Relaxed structures from a DFT study of Si on In's site at the In core of the 90° Shockley partial in InP (F-43m)

They can include metastable forms and reference structures, such as a clean host or a free molecule. Learned potentials proposed many of the starting structures, and made any amorphous part.

The defect in the dipole's cell (In287P288Si, charge -1), relaxed in r2SCAN:
576
Lattice="20.4103 -20.5032 0.021 22.9027 20.5032 -0.0398 0 0 16.707" pbc="T T T"
P 21.23 -17.527 0.021
In 23.616 -16.663 0.022
P 16.275 -14.1 0.031
In 18.688 -13.246 0.026
P 11.421 -10.679 0.037
P 18.671 -10.682 0.017
In 13.841 -9.801 0.016
In 21.083 -9.827 0.009
P 21.131 -7.267 0.004
In 30.659 -6.495 0.001
In 8.973 -6.353 0.029
In 16.336 -6.396 0.005
P 8.897 -3.779 0.024
P 16.487 -3.844 0.002
In 3.973 -2.991 0.022
P 3.606 -0.441 0.043
P 39.677 -0.435 -0.011
In 1.155 0.424 0
In 8.261 0.513 0.017
P 36.865 2.929 0.019
P 7.947 3.044 -0.007
In 39.267 3.832 0.006
In 17.365 3.88 -0.011
P 17.436 6.429 -0.003
P 24.604 6.417 -0.016
P 31.889 6.35 0.033
In 34.319 7.228 0.021
In 12.674 7.271 -0.016
In 19.825 7.287 -0.013
In 27.03 7.259 -0.009
P 12.653 9.802 -0.02
P 19.836 9.838 -0.003
P 27.063 9.826 -0.006
In 15.046 10.657 0.023
In 22.234 10.696 -0.012
In 29.483 10.685 0.012
P 22.183 13.252 -0.009
P 29.461 13.258 -0.005
In 17.358 14.106 0.013
In 24.587 14.102 -0.013
P 24.467 16.66 -0.023
In 19.595 17.523 -0.002
P 37.635 -3.853 0.053
In 33.007 -3.064 0.14
In 37.197 0.343 0.075
In 31.892 3.76 0.086
P 14.992 13.196 0.069
P 33.656 -0.703 0.52
In 12.022 0.555 1.565
P 12.757 -3.704 1.945
In 12.673 -6.289 2.041
P 29.979 -0.51 1.996
P 15.807 -0.391 2.003
P 22.942 -0.43 2.048
In 25.398 0.431 1.967
P 25.712 2.982 2.044
In 28.179 3.799 2.044
In 9.08 7.285 2.035
P 22.894 20.06 2.039
P 17.625 -17.512 2.122
In 20.026 -16.657 2.113
P 19.916 -14.099 2.107
P 27.091 -14.046 2.073
In 15.023 -13.277 2.123
In 22.316 -13.245 2.099
P 15.035 -10.688 2.11
P 22.283 -10.689 2.093
P 29.461 -10.682 2.069
In 31.871 -9.877 2.083
In 10.218 -9.773 2.125
In 17.46 -9.826 2.107
In 24.68 -9.825 2.088
P 17.514 -7.257 2.109
P 24.708 -7.273 2.081
P 31.857 -7.35 2.072
P 10.236 -7.178 2.113
In 19.941 -6.403 2.095
In 27.11 -6.431 2.071
P 27.198 -3.879 2.06
P 5.241 -3.814 2.118
P 20.094 -3.844 2.095
In 22.521 -2.969 2.07
In 29.595 -3.043 2.055
In 7.661 -2.91 2.142
In 15.284 -2.889 2.055
In 36.487 -2.879 2.147
In 4.829 0.434 2.126
In 18.206 0.41 2.082
In 40.879 0.434 2.058
P 4.399 2.975 2.083
P 11.419 3.02 2.071
P 18.498 2.969 2.073
In 35.577 3.655 2.135
In 6.744 3.92 2.067
In 13.788 3.924 2.054
In 20.89 3.853 2.068
P 35.515 6.286 2.097
P 21.001 6.412 2.074
P 28.249 6.377 2.069
P 13.845 6.461 2.082
In 30.687 7.22 2.127
In 16.248 7.27 2.084
In 23.405 7.278 2.072
P 16.245 9.814 2.101
P 23.437 9.839 2.078
P 30.709 9.811 2.098
In 18.631 10.687 2.084
In 25.849 10.695 2.079
P 18.575 13.236 2.086
P 25.818 13.259 2.078
In 20.963 14.098 2.079
In 28.233 14.123 2.084
P 20.837 16.648 2.069
In 23.221 17.509 2.063
In 34.224 -6.438 2.19
P 7.297 -0.361 2.2
P 36.036 -0.399 2.185
P 33.055 2.836 2.205
P 34.154 -3.911 2.27
In 32.391 0.315 2.422
P 12.32 -0.451 3.921
In 28.812 0.419 4.024
P 30.652 -4.064 4.12
In 26.083 -2.993 4.15
In 11.634 -2.91 4.113
P 26.419 -0.446 4.125
In 37.42 0.416 4.079
P 14.927 2.967 4.125
In 24.502 3.848 4.133
In 10.262 3.969 4.141
P 10.265 6.5 4.133
In 27.036 7.268 4.149
P 21.23 -17.521 4.203
In 23.621 -16.66 4.194
P 16.296 -14.079 4.207
P 23.514 -14.107 4.186
In 18.709 -13.235 4.195
In 25.902 -13.239 4.179
P 11.421 -10.686 4.205
P 18.682 -10.676 4.191
P 25.859 -10.693 4.174
In 28.258 -9.866 4.16
In 13.83 -9.766 4.186
In 21.094 -9.825 4.183
P 21.136 -7.269 4.179
P 28.254 -7.33 4.158
P 13.855 -7.176 4.166
In 30.667 -6.578 4.159
In 16.304 -6.356 4.186
In 23.542 -6.403 4.17
In 9.026 -6.253 4.201
P 37.705 -3.867 4.184
P 16.419 -3.79 4.186
P 23.674 -3.849 4.162
P 9.061 -3.643 4.203
In 3.94 -2.995 4.192
In 18.887 -2.962 4.173
P 3.565 -0.449 4.154
P 19.314 -0.427 4.213
P 39.844 -0.434 4.205
In 1.152 0.432 4.161
In 14.73 0.391 4.159
In 21.755 0.437 4.151
P 29.36 2.938 4.163
P 22.076 2.987 4.15
P 36.914 2.967 4.22
P 7.881 3.107 4.155
In 17.315 3.835 4.15
In 39.308 3.861 4.176
P 31.888 6.318 4.23
P 17.411 6.393 4.169
P 24.613 6.414 4.152
In 34.315 7.22 4.173
In 12.668 7.3 4.165
In 19.804 7.261 4.161
P 12.652 9.834 4.164
P 19.824 9.816 4.167
P 27.078 9.841 4.161
In 15.055 10.653 4.189
In 22.221 10.681 4.166
In 29.502 10.718 4.174
P 15.025 13.188 4.222
P 22.172 13.237 4.167
P 29.508 13.303 4.166
In 17.393 14.095 4.181
In 24.573 14.09 4.164
P 24.443 16.646 4.156
In 19.66 17.521 4.173
In 31.88 3.716 4.287
In 32.954 -3.102 4.376
In 8.388 0.592 4.36
P 32.287 -0.617 5.01
In 10.852 0.598 5.684
P 30.218 -0.632 5.892
P 27.21 -3.897 6.238
In 29.612 -3.118 6.194
In 22.511 -2.974 6.246
P 36.252 -0.46 6.179
P 22.899 -0.433 6.248
In 25.31 0.458 6.221
P 11.438 3.047 6.188
P 18.475 2.975 6.248
P 25.679 3.001 6.235
In 20.884 3.842 6.237
In 13.831 3.861 6.223
In 28.129 3.852 6.214
P 13.845 6.414 6.234
P 20.994 6.403 6.248
P 28.23 6.413 6.249
In 9.069 7.302 6.227
In 23.402 7.263 6.24
In 25.842 10.672 6.25
In 28.213 14.089 6.246
P 17.632 -17.504 6.314
In 20.035 -16.649 6.299
P 19.919 -14.092 6.288
P 27.09 -14.059 6.279
In 15.071 -13.212 6.291
In 22.323 -13.243 6.278
P 22.288 -10.687 6.273
P 29.459 -10.664 6.257
P 15.046 -10.636 6.281
In 31.867 -9.857 6.274
In 10.216 -9.78 6.288
In 17.474 -9.807 6.275
In 24.687 -9.824 6.264
P 24.716 -7.274 6.258
P 31.858 -7.323 6.272
P 10.23 -7.189 6.284
P 17.519 -7.246 6.264
In 34.25 -6.488 6.331
In 19.945 -6.4 6.263
In 27.123 -6.449 6.254
In 12.667 -6.304 6.284
P 5.202 -3.858 6.271
P 20.087 -3.844 6.253
P 12.734 -3.72 6.298
In 36.538 -3.009 6.27
In 7.607 -2.938 6.263
In 15.239 -2.909 6.3
P 6.988 -0.446 6.259
In 4.626 0.427 6.282
In 18.092 0.431 6.303
In 40.964 0.456 6.275
P 4.382 2.983 6.27
In 35.676 3.845 6.295
In 6.747 3.899 6.257
P 35.561 6.412 6.276
In 30.672 7.245 6.286
In 16.238 7.259 6.257
P 16.242 9.806 6.274
P 23.429 9.824 6.252
P 30.701 9.826 6.267
In 18.634 10.666 6.258
P 18.589 13.214 6.259
P 25.799 13.234 6.251
In 20.974 14.088 6.263
P 20.855 16.64 6.264
In 23.238 17.51 6.257
P 22.964 20.068 6.253
P 34.207 -3.949 6.408
P 15.622 -0.37 6.417
P 33.251 2.924 6.395
In 33.918 0.433 6.708
P 10.575 -0.418 8.064
In 29.113 0.434 8.1
P 26.616 -0.431 8.214
P 28.313 -7.275 8.347
In 23.547 -6.397 8.343
P 30.795 -3.867 8.322
P 23.69 -3.838 8.328
In 18.913 -2.983 8.349
In 26.101 -2.96 8.307
In 11.273 -2.888 8.285
P 39.785 -0.446 8.346
In 8.189 0.421 8.3
In 21.726 0.444 8.324
In 37.378 0.393 8.26
P 7.945 2.986 8.314
P 22.055 2.991 8.335
P 29.394 2.976 8.274
P 14.987 3.083 8.339
In 10.296 3.925 8.266
In 17.369 3.89 8.342
In 24.48 3.862 8.322
P 17.435 6.435 8.346
P 24.593 6.418 8.338
P 10.262 6.458 8.304
In 12.67 7.26 8.315
In 19.827 7.283 8.341
In 27.019 7.258 8.341
P 12.655 9.796 8.324
P 27.051 9.821 8.346
In 22.233 10.684 8.346
P 29.441 13.238 8.343
In 17.396 14.046 8.349
In 24.584 14.087 8.346
P 24.461 16.643 8.348
P 21.237 -17.517 8.394
In 23.623 -16.648 8.377
P 16.282 -14.084 8.384
P 23.524 -14.093 8.371
In 18.7 -13.236 8.375
In 25.907 -13.201 8.358
P 11.416 -10.662 8.388
P 18.676 -10.674 8.365
P 25.884 -10.656 8.356
In 13.834 -9.778 8.379
In 21.09 -9.822 8.358
In 28.292 -9.828 8.356
P 21.137 -7.263 8.351
P 13.876 -7.197 8.37
In 8.952 -6.382 8.371
In 16.325 -6.39 8.36
In 30.714 -6.427 8.351
P 37.697 -3.914 8.364
P 8.861 -3.822 8.36
P 16.466 -3.836 8.351
In 3.967 -3.011 8.374
P 3.556 -0.466 8.405
P 19.313 -0.445 8.356
In 1.151 0.434 8.411
P 36.894 2.938 8.384
In 31.886 3.768 8.415
In 39.3 3.855 8.363
P 31.886 6.356 8.376
In 34.309 7.251 8.36
P 19.833 9.835 8.352
In 15.049 10.643 8.363
In 29.472 10.672 8.356
P 15.01 13.185 8.407
P 22.181 13.239 8.355
In 19.645 17.498 8.35
In 33.207 -3.08 8.574
In 14.512 0.575 8.578
P 33.95 -0.612 9.189
In 12.011 0.614 9.904
P 35.977 -0.615 10.162
P 29.994 -0.496 10.268
In 25.38 0.444 10.305
P 11.447 3.075 10.348
P 27.099 -14.073 10.437
P 22.286 -10.683 10.445
P 29.46 -10.716 10.44
In 31.863 -9.901 10.426
In 24.684 -9.818 10.44
P 31.845 -7.37 10.422
P 24.718 -7.266 10.43
In 19.941 -6.409 10.44
In 27.122 -6.423 10.422
In 12.661 -6.234 10.428
P 20.094 -3.85 10.436
P 27.218 -3.867 10.396
P 12.721 -3.624 10.359
In 22.517 -2.969 10.411
In 29.619 -3.039 10.394
In 15.274 -2.93 10.424
P 22.937 -0.429 10.383
P 4.411 2.977 10.444
P 18.487 2.982 10.44
P 25.705 2.992 10.392
In 28.167 3.815 10.393
In 6.77 3.892 10.367
In 20.886 3.855 10.432
In 13.818 3.961 10.407
P 35.504 6.315 10.439
P 20.995 6.413 10.435
P 28.244 6.388 10.42
P 13.849 6.487 10.427
In 9.095 7.242 10.418
In 16.256 7.274 10.437
In 23.402 7.273 10.432
P 16.248 9.814 10.45
P 23.431 9.832 10.439
P 30.708 9.825 10.446
In 18.636 10.679 10.445
In 25.844 10.681 10.438
P 25.806 13.243 10.44
In 20.967 14.089 10.444
In 28.222 14.093 10.44
P 20.835 16.643 10.448
In 23.222 17.505 10.431
P 22.867 20.056 10.438
P 17.634 -17.507 10.484
In 20.036 -16.648 10.478
P 19.914 -14.093 10.463
In 15.023 -13.268 10.472
In 22.315 -13.238 10.452
P 15.032 -10.683 10.463
In 10.219 -9.762 10.479
In 17.46 -9.83 10.456
P 17.516 -7.263 10.452
P 10.237 -7.168 10.463
In 34.23 -6.545 10.546
P 5.219 -3.847 10.477
In 36.514 -3.125 10.469
In 7.65 -3.007 10.495
P 7.18 -0.458 10.463
P 15.839 -0.436 10.513
In 4.721 0.429 10.462
In 18.232 0.428 10.482
In 40.859 0.443 10.462
In 35.544 3.707 10.451
In 30.679 7.239 10.466
P 18.578 13.228 10.457
P 33.023 2.882 10.561
P 34.167 -4.015 10.696
In 32.311 0.401 10.869
In 28.812 0.417 12.331
P 26.421 -0.442 12.448
In 23.625 -16.655 12.55
P 23.506 -14.106 12.542
In 18.688 -13.252 12.549
In 25.894 -13.247 12.527
P 18.672 -10.69 12.541
P 25.853 -10.702 12.526
In 28.255 -9.883 12.52
In 13.83 -9.763 12.54
In 21.083 -9.834 12.533
P 21.133 -7.276 12.525
P 28.241 -7.346 12.512
P 13.86 -7.171 12.519
In 30.656 -6.604 12.516
In 16.318 -6.376 12.54
In 23.537 -6.404 12.514
P 30.624 -4.089 12.463
P 16.443 -3.818 12.535
P 23.669 -3.85 12.499
In 18.907 -2.975 12.523
In 26.075 -2.988 12.478
In 11.623 -2.744 12.53
P 3.558 -0.458 12.542
P 39.568 -0.438 12.468
P 12.017 -0.184 12.527
In 21.803 0.437 12.506
In 37.069 0.407 12.469
P 29.35 2.939 12.503
P 14.895 2.976 12.498
P 22.085 2.989 12.507
P 36.847 2.965 12.526
P 7.931 3.128 12.517
In 10.377 3.819 12.505
In 17.296 3.829 12.524
In 39.279 3.831 12.519
In 24.509 3.85 12.492
P 10.28 6.378 12.508
P 17.403 6.389 12.528
P 24.617 6.414 12.51
In 34.31 7.231 12.533
In 12.652 7.288 12.511
In 19.799 7.26 12.524
In 27.042 7.267 12.512
P 12.637 9.818 12.513
P 19.819 9.817 12.535
P 27.083 9.84 12.519
In 15.052 10.609 12.549
In 22.219 10.679 12.528
In 29.506 10.718 12.532
P 22.168 13.237 12.534
P 29.514 13.305 12.522
In 24.571 14.086 12.526
P 24.44 16.644 12.524
In 19.614 17.523 12.524
P 21.238 -17.523 12.563
P 16.271 -14.106 12.555
P 11.42 -10.677 12.56
In 9.038 -6.262 12.558
P 37.669 -3.88 12.597
P 9.08 -3.646 12.555
In 3.941 -3.01 12.555
P 19.38 -0.446 12.564
In 1.134 0.427 12.551
In 14.595 0.402 12.572
In 7.901 0.65 12.568
In 31.844 3.781 12.639
P 31.873 6.363 12.576
P 15.022 13.14 12.592
In 17.379 14.071 12.551
In 32.92 -3.145 12.763
P 32.198 -0.656 13.277
P 30.159 -0.669 14.21
In 29.556 -3.16 14.536
In 20.011 -16.667 14.645
P 19.898 -14.108 14.64
P 27.092 -14.058 14.624
In 22.3 -13.254 14.632
In 15.062 -13.229 14.646
P 15.048 -10.655 14.625
P 22.27 -10.697 14.625
P 29.454 -10.707 14.607
In 31.856 -9.884 14.629
In 17.474 -9.82 14.63
In 24.667 -9.834 14.611
P 31.832 -7.357 14.628
P 17.527 -7.26 14.618
P 24.692 -7.284 14.606
P 10.242 -7.179 14.646
In 27.097 -6.461 14.6
In 19.95 -6.408 14.615
In 12.679 -6.289 14.631
P 20.103 -3.854 14.604
P 27.155 -3.91 14.576
P 5.223 -3.843 14.632
P 12.769 -3.698 14.631
In 7.651 -2.986 14.61
In 22.525 -2.977 14.598
In 15.288 -2.918 14.649
P 36.053 -0.454 14.6
P 22.942 -0.439 14.602
In 4.681 0.431 14.633
In 18.155 0.419 14.633
In 25.356 0.45 14.581
In 40.782 0.424 14.581
P 11.459 2.889 14.619
P 4.402 2.981 14.616
P 18.484 2.97 14.602
P 25.691 2.996 14.59
In 20.889 3.843 14.593
In 28.141 3.837 14.58
In 6.754 3.913 14.645
In 13.814 3.906 14.599
P 13.83 6.444 14.59
P 20.999 6.404 14.605
P 28.239 6.403 14.607
P 35.552 6.396 14.623
In 9.088 7.257 14.578
In 16.238 7.255 14.62
In 23.407 7.265 14.598
P 16.238 9.801 14.644
P 23.437 9.827 14.609
P 30.706 9.836 14.628
In 18.625 10.68 14.622
In 25.85 10.677 14.608
P 18.57 13.232 14.641
P 25.812 13.241 14.607
In 20.955 14.106 14.618
In 28.226 14.097 14.605
P 20.821 16.662 14.617
In 23.209 17.52 14.607
P 22.843 20.071 14.583
P 17.6 -17.517 14.651
In 10.223 -9.775 14.652
In 34.225 -6.529 14.688
In 36.444 -2.989 14.67
P 7.118 -0.448 14.656
P 15.715 -0.397 14.711
P 33.192 2.969 14.713
In 35.629 3.822 14.656
In 30.673 7.255 14.657
P 34.148 -4.009 14.773
Si 12.047 0.644 14.778
In 33.628 0.454 15.045
P 10.609 -0.371 16.283
In 29.171 0.397 16.493
In 11.321 -2.87 16.613
P 26.647 -0.442 16.582
P 29.407 2.952 16.636
P 23.51 -14.108 16.715
In 25.887 -13.211 16.705
P 25.858 -10.671 16.7
In 28.264 -9.855 16.692
P 28.261 -7.314 16.691
P 13.893 -7.225 16.695
In 23.54 -6.4 16.7
P 30.657 -3.965 16.668
P 23.686 -3.841 16.689
In 18.931 -2.985 16.7
In 26.098 -2.965 16.673
P 19.358 -0.452 16.696
In 21.762 0.439 16.676
In 14.362 0.605 16.685
P 22.071 2.989 16.685
P 14.979 3.097 16.683
In 10.33 3.896 16.692
In 24.494 3.858 16.678
P 10.28 6.432 16.661
